Relaxed structures: P-421m BaSe3(100) on F-43m InAs(111)A

2 cells of BaSe3(100) on 4 of InAs(111)A, with [011] along [10-1]; the film is strained by +2.0% and +1.8% in the plane and −1.7% along its normal. The learned potential PET-MAD placed the film on the substrate, for up to three pairs of terminations. DFT then relaxed up to 6 Å on each side of the interface, with the rest of the substrate held and the rest of the film rigid, and the same atoms of each slab alone.

The interface (28 As, 14 Ba, 28 In and 42 Se atoms), relaxed in r2SCAN+rVV10:
112
Lattice="8.6093 0 0 -4.3047 7.4559 0 0 0 64" pbc="T T F"
As 4.307 2.415 7.364
As -2.089 6.244 7.363
As 2.097 6.245 7.364
In 2.574 3.971 8.54
In 6.053 3.959 8.532
In 4.309 6.977 8.532
In 0.003 7.455 8.529
As 0 0.017 11.124
As -2.137 3.715 11.128
As 2.136 3.714 11.13
As 0 7.451 11.159
In 2.167 1.229 12.012
In 6.443 1.23 12.012
In -0.002 4.984 12.013
In 4.304 4.97 12.023
As 2.152 1.243 14.648
As 6.457 1.243 14.648
As 0 4.971 14.648
As 4.305 4.971 14.648
In 0 2.485 15.527
In 4.305 2.485 15.527
In -2.152 6.213 15.527
In 2.152 6.213 15.527
As 0 2.485 18.163
As 4.305 2.485 18.163
As -2.152 6.213 18.163
As 2.152 6.213 18.163
In 0 0 19.041
In 4.305 0 19.041
In -2.152 3.728 19.041
In 2.152 3.728 19.041
As 0 0 21.677
As 4.305 0 21.677
As -2.152 3.728 21.677
As 2.152 3.728 21.677
In 2.152 1.243 22.556
In 6.457 1.243 22.556
In 0 4.971 22.556
In 4.305 4.971 22.556
As 2.152 1.243 25.192
As 6.457 1.243 25.192
As 0 4.971 25.192
As 4.305 4.971 25.192
In -2.154 6.207 25.945
In 4.305 2.483 25.983
In 0.001 2.487 26.14
In 2.163 6.232 26.212
As -2.045 6.037 28.511
As 4.115 2.427 28.553
As 0.057 2.577 28.844
As 2.322 6.424 28.951
In 6.274 3.581 29.383
In -0.082 7.443 29.573
In 0.49 0.105 29.673
In 2.217 3.894 29.723
Se 2.591 0.408 31.619
Se 5.335 3.835 31.815
As 2.814 3.73 32.341
Se 2.815 6.096 33.118
Se 0.625 2.176 33.609
Ba 4.718 1.609 34.035
Ba -1.841 5.52 34.05
Se 1.296 6.123 34.957
Se -1.066 2.628 35.202
Se 1.99 0.742 35.688
Se 4.242 4.294 35.878
Se 4.822 2.49 37.343
Ba 1.223 3.667 37.284
Se -1.64 6.336 37.315
Ba 3.412 7.404 37.33
Se 6.769 2.892 38.643
Se 0.312 6.62 38.643
Se 1.452 1.148 39.475
Se 3.604 4.876 39.475
Se 0.848 3.002 40.849
Se 3 6.73 40.849
Ba 4.479 1.828 40.854
Ba -1.978 5.556 40.854
Se -1.049 2.615 42.234
Se 1.103 6.343 42.234
Se 2.116 0.637 43.07
Se 4.269 4.365 43.07
Se 4.876 2.503 44.435
Ba 1.244 3.683 44.447
Se -1.581 6.231 44.435
Ba 3.397 7.411 44.447
Se 6.769 2.892 45.827
Se 0.312 6.62 45.827
Se 1.452 1.148 46.659
Se 3.604 4.876 46.659
Ba 4.479 1.828 48.038
Se 0.848 3.002 48.033
Ba -1.978 5.556 48.038
Se 3 6.73 48.033
Se -1.049 2.615 49.418
Se 1.103 6.343 49.418
Se 2.116 0.637 50.254
Se 4.269 4.365 50.254
Se 4.866 2.487 51.563
Se -1.591 6.215 51.563
Ba 1.27 3.65 51.666
Ba 3.422 7.378 51.666
Se 6.784 2.896 52.936
Se 0.327 6.624 52.936
Se 1.322 1.219 54.042
Se 3.475 4.947 54.042
Ba 4.536 1.764 54.978
Ba -1.921 5.492 54.978
Se 0.623 3.104 55.399
Se 2.775 6.832 55.399
Se -1.323 2.712 56.663
Se 0.829 6.44 56.663

The strained slab of P-421m BaSe3(100) alone (14 Ba and 42 Se atoms), relaxed in r2SCAN+rVV10:
56
Lattice="8.6093 0 0 -4.3047 7.4559 0 0 0 38.4" pbc="T T F"
Se 1.706 0.965 7.004
Se 3.858 4.693 7.004
Se 1.106 2.862 8.262
Se 3.258 6.59 8.262
Ba 4.44 1.831 8.669
Ba -2.017 5.559 8.669
Se -0.881 2.51 9.617
Se 1.271 6.237 9.617
Se 2.15 0.608 10.713
Se 4.302 4.336 10.713
Ba 1.24 3.682 11.969
Ba 3.392 7.409 11.969
Se 4.896 2.472 12.082
Se -1.561 6.199 12.082
Se 6.82 2.911 13.394
Se 0.363 6.639 13.394
Se 1.503 1.167 14.226
Se 3.655 4.895 14.226
Ba 4.53 1.847 15.605
Se 0.899 3.021 15.601
Ba -1.927 5.575 15.605
Se 3.051 6.749 15.601
Se -0.998 2.634 16.985
Se 1.154 6.362 16.985
Se 2.168 0.657 17.822
Se 4.32 4.385 17.822
Se 4.927 2.523 19.186
Ba 1.296 3.702 19.198
Se -1.53 6.251 19.186
Ba 3.448 7.43 19.198
Se 6.82 2.911 20.578
Se 0.363 6.639 20.578
Se 1.503 1.167 21.41
Se 3.655 4.895 21.41
Ba 4.53 1.847 22.789
Se 0.899 3.021 22.784
Ba -1.927 5.575 22.789
Se 3.051 6.749 22.784
Se -0.998 2.634 24.169
Se 1.154 6.362 24.169
Se 2.168 0.657 25.005
Se 4.32 4.385 25.005
Se 4.918 2.506 26.314
Se -1.54 6.234 26.314
Ba 1.321 3.669 26.417
Ba 3.473 7.397 26.417
Se 6.835 2.915 27.687
Se 0.378 6.643 27.687
Se 1.374 1.239 28.793
Se 3.526 4.967 28.793
Ba 4.587 1.784 29.73
Ba -1.87 5.511 29.73
Se 0.674 3.123 30.15
Se 2.826 6.851 30.15
Se -1.272 2.731 31.414
Se 0.88 6.459 31.414

The interface (28 As, 14 Ba, 28 In and 42 Se atoms), relaxed in r2SCAN+rVV10:
112
Lattice="8.6093 0 0 -4.3047 7.4559 0 0 0 64" pbc="T T F"
In 0.003 7.455 7.189
As 0 2.475 8.219
As 4.303 2.349 8.698
As -2.032 6.274 8.698
As 2.045 6.272 8.695
In 0.004 0.141 9.395
In -2.024 3.646 9.392
In 2.021 3.648 9.396
In 0.009 7.454 10.038
As -2.154 3.729 12.094
As 2.155 3.73 12.096
As 4.305 7.451 12.094
As 4.305 0.002 12.527
In 2.152 1.243 13.053
In 6.457 1.243 13.053
In 0 4.971 13.053
In 4.305 4.971 13.053
As 2.152 1.243 15.689
As 6.457 1.243 15.689
As 0 4.971 15.689
As 4.305 4.971 15.689
In 0 2.485 16.568
In 4.305 2.485 16.568
In -2.152 6.213 16.568
In 2.152 6.213 16.568
As 0 2.485 19.204
As 4.305 2.485 19.204
As -2.152 6.213 19.204
As 2.152 6.213 19.204
In 0 0 20.083
In 4.305 0 20.083
In -2.152 3.728 20.083
In 2.152 3.728 20.083
As 0 0 22.719
As 4.305 0 22.719
As -2.152 3.728 22.719
As 2.152 3.728 22.719
In 2.152 1.243 23.597
In 6.457 1.243 23.597
In 0 4.971 23.597
In 4.305 4.971 23.597
As 2.154 1.282 26.238
As 6.475 1.253 26.216
As 4.309 5.005 26.212
As -0.015 4.998 26.264
In 4.335 2.522 27.062
In 2.171 6.238 27.141
In -0.005 2.493 27.17
In -2.185 6.265 27.165
As 4.393 2.534 29.741
As 0.009 2.187 29.835
As 2.478 6.382 29.783
As -2.473 6.457 29.827
In -1.918 3.92 29.859
In 2.02 3.831 30.019
In 0.007 7.312 29.974
Se 2.761 3.323 32.599
Se 0.611 7.063 32.6
Ba 3.658 6.341 33.772
Se 2.925 0.123 33.877
Se 0.779 3.851 33.881
Ba 5.726 2.548 33.993
Se 0.162 1.921 35.136
Se -1.993 5.654 35.139
Se 3.478 3.709 36.034
Se 1.383 7.362 36.017
Ba 2.538 0.687 37.367
Se 5.367 3.242 37.424
Ba 0.384 4.41 37.375
Se 3.276 6.954 37.417
Se -0.482 1.371 38.773
Se -2.635 5.099 38.773
Se 2.674 3.35 39.605
Se 0.521 7.078 39.605
Se 2.919 0.026 40.979
Ba 5.751 2.583 40.984
Se 0.766 3.754 40.979
Ba 3.599 6.311 40.984
Se 0.153 1.918 42.364
Se -2 5.646 42.364
Se 3.448 3.67 43.2
Se 1.296 7.398 43.2
Ba 2.527 0.71 44.577
Se 5.364 3.265 44.565
Ba 0.375 4.438 44.577
Se 3.212 6.993 44.565
Se -0.482 1.371 45.957
Se -2.635 5.099 45.957
Se 2.674 3.35 46.789
Se 0.521 7.078 46.789
Se 2.919 0.026 48.163
Ba 5.751 2.583 48.168
Se 0.766 3.754 48.163
Ba 3.599 6.311 48.168
Se 0.153 1.918 49.548
Se -2 5.646 49.548
Se 3.448 3.67 50.384
Se 1.296 7.398 50.384
Se 5.374 3.248 51.693
Se 3.222 6.976 51.693
Ba 2.568 0.715 51.796
Ba 0.416 4.443 51.796
Se -0.478 1.386 53.066
Se -2.631 5.114 53.066
Se 2.547 3.274 54.172
Se 0.395 7.002 54.172
Ba 5.834 2.601 55.108
Ba 3.682 6.329 55.108
Se 0.566 3.61 55.529
Se -1.587 7.338 55.529
Se -0.068 1.729 56.793
Se -2.22 5.457 56.793
